Relaxed surfaces of Zr4N4Ga (R3m)

Miller indices refer to the conventional cell with roughly a = 3.2 Å, c = 40.2 Å. A slab's termination, or an adsorbate's site, needn't be the most stable one. Unless it was free, the lattice is the bulk crystal's, which may come from another functional.

A (0001) slab (1 Ga, 4 N and 4 Zr atoms), relaxed in r2SCAN with the first 4 atoms held:
9
Lattice="3.2516 0 0 -1.6258 2.8159 0 0 0 26.1907" pbc="T T F"
N 0 1.877 10.954
Zr 0 0 12.253
N 1.626 0.939 13.593
Zr 0 1.877 14.931
Ga 0 0 7.443
Zr 1.626 0.939 9.64
N 0 0 16.127
Zr 1.626 0.939 17.806
N 0 1.877 18.554

A (01-18) slab (5 Ga, 20 N and 20 Zr atoms), relaxed in r2SCAN with the first 12 atoms held:
45
Lattice="3.2516 0 0 0 15.1021 0 0 0 25.9866" pbc="T T F"
N 1.626 8.239 10.983
Zr 0 6.656 11.157
N 0 1.25 12.386
Zr 1.626 14.973 12.678
N 0 13.314 12.809
Zr 1.626 11.689 12.96
N 0 10.062 13.109
Ga 0 2.909 13.337
Zr 1.626 8.432 13.257
N 0 6.839 13.426
Zr 1.626 5.256 13.6
N 1.626 14.952 14.829
N 0 3.977 7.521
Zr 1.626 2.754 7.817
N 0 0.929 7.966
N 0 12.901 8.185
Zr 1.626 14.471 8.2
Ga 0 5.714 8.329
N 0 9.665 8.472
Zr 1.626 11.295 8.531
Zr 1.626 8.175 8.737
N 1.626 2.677 9.899
Zr 0 1.313 10.252
N 1.626 14.749 10.336
Zr 0 13.088 10.532
N 1.626 11.457 10.714
Ga 1.626 4.375 10.807
Zr 0 9.82 10.827
N 1.626 11.938 15.247
Zr 0 13.589 15.18
Zr 0 10.291 15.421
N 1.626 8.633 15.544
Zr 0 7.035 15.659
Ga 1.626 1.514 15.764
N 1.626 5.447 15.867
Zr 0 3.836 16.021
Zr 1.626 12.037 17.428
N 0 13.536 17.367
Zr 1.626 8.9 17.701
N 0 10.465 17.787
Ga 0 0.276 18.018
Zr 1.626 5.656 18.024
N 0 7.297 17.976
Zr 1.626 2.598 18.392
N 0 4.111 18.366

A (0 1 -1 11) slab (5 Ga, 20 N and 20 Zr atoms), relaxed in r2SCAN with the first 14 atoms held:
45
Lattice="3.2516 0 0 1.6258 16.6821 0 0 0 24.9617" pbc="T T F"
Zr 1.626 9.156 10.625
N 3.252 10.786 10.714
N 3.252 13.852 10.74
Zr 1.626 12.445 10.826
Ga 3.252 15.354 11.924
Zr 3.252 0.955 12.528
N 1.626 2.547 12.587
Zr 3.252 4.148 12.653
N 1.626 5.781 12.746
Zr 3.252 7.413 12.836
N 1.626 9.043 12.925
Zr 3.252 10.702 13.038
N 1.626 12.109 12.952
Ga 1.626 13.611 14.135
Ga 1.626 2.286 7.576
N 1.626 6.108 8.132
Zr 3.252 4.561 8.16
N 1.626 9.306 8.267
Zr 3.252 7.687 8.399
Zr 3.252 10.849 8.535
N 1.626 12.432 8.534
N 1.626 15.472 8.492
Zr 3.252 14.234 8.666
Ga 3.252 0.504 9.322
Zr 1.626 2.665 10.323
N 3.252 4.303 10.382
Zr 1.626 5.884 10.469
N 3.252 7.51 10.583
Zr 3.252 15.868 14.724
N 3.252 0.798 14.786
Zr 1.626 2.414 14.824
N 3.252 4.009 14.949
Zr 1.626 5.631 15.021
N 3.252 7.321 15.149
N 3.252 10.423 15.194
Zr 1.626 9.027 15.4
Ga 3.252 12.102 16.185
Zr 1.626 14.309 16.887
Zr 3.252 0.682 16.961
Zr 3.252 3.899 17.11
N 3.252 15.8 17.085
N 1.626 2.305 17.169
Zr 3.252 7.118 17.32
N 1.626 5.408 17.362
N 1.626 8.394 17.364

A (01-15) slab (4 Ga, 16 N and 16 Zr atoms), relaxed in r2SCAN with the first 13 atoms held:
36
Lattice="3.2516 0 0 1.6258 13.9181 0 0 0 26.0959" pbc="T T F"
N 3.252 2.998 11.101
Zr 1.626 1.424 11.534
N 1.626 13.766 11.967
Zr 3.252 12.188 12.398
N 1.626 4.964 12.802
N 1.626 10.649 12.844
Zr 3.252 3.658 13.331
Zr 3.252 9.121 13.294
Ga 1.626 6.764 13.447
N 1.626 2.048 13.752
Zr 3.252 0.475 14.185
N 3.252 12.817 14.618
Zr 1.626 11.239 15.049
N 1.626 6.75 7.559
Zr 3.252 5.593 8.068
Ga 1.626 8.504 8.274
N 1.626 3.856 8.512
Zr 3.252 2.376 9.02
N 1.626 0.808 9.287
Zr 1.626 13.213 9.859
N 3.252 5.916 10.13
N 3.252 11.668 10.181
Zr 1.626 10.152 10.557
Zr 1.626 4.616 10.7
Ga 3.252 7.749 10.776
N 3.252 3.946 15.544
N 3.252 9.704 15.483
Zr 1.626 2.554 15.857
Ga 3.252 5.805 16
Zr 1.626 8.117 15.966
N 3.252 1.036 16.438
Zr 3.252 13.395 16.714
N 1.626 11.921 17.271
Zr 3.252 10.33 17.58
N 1.626 8.864 18.239
Zr 3.252 7.487 18.493
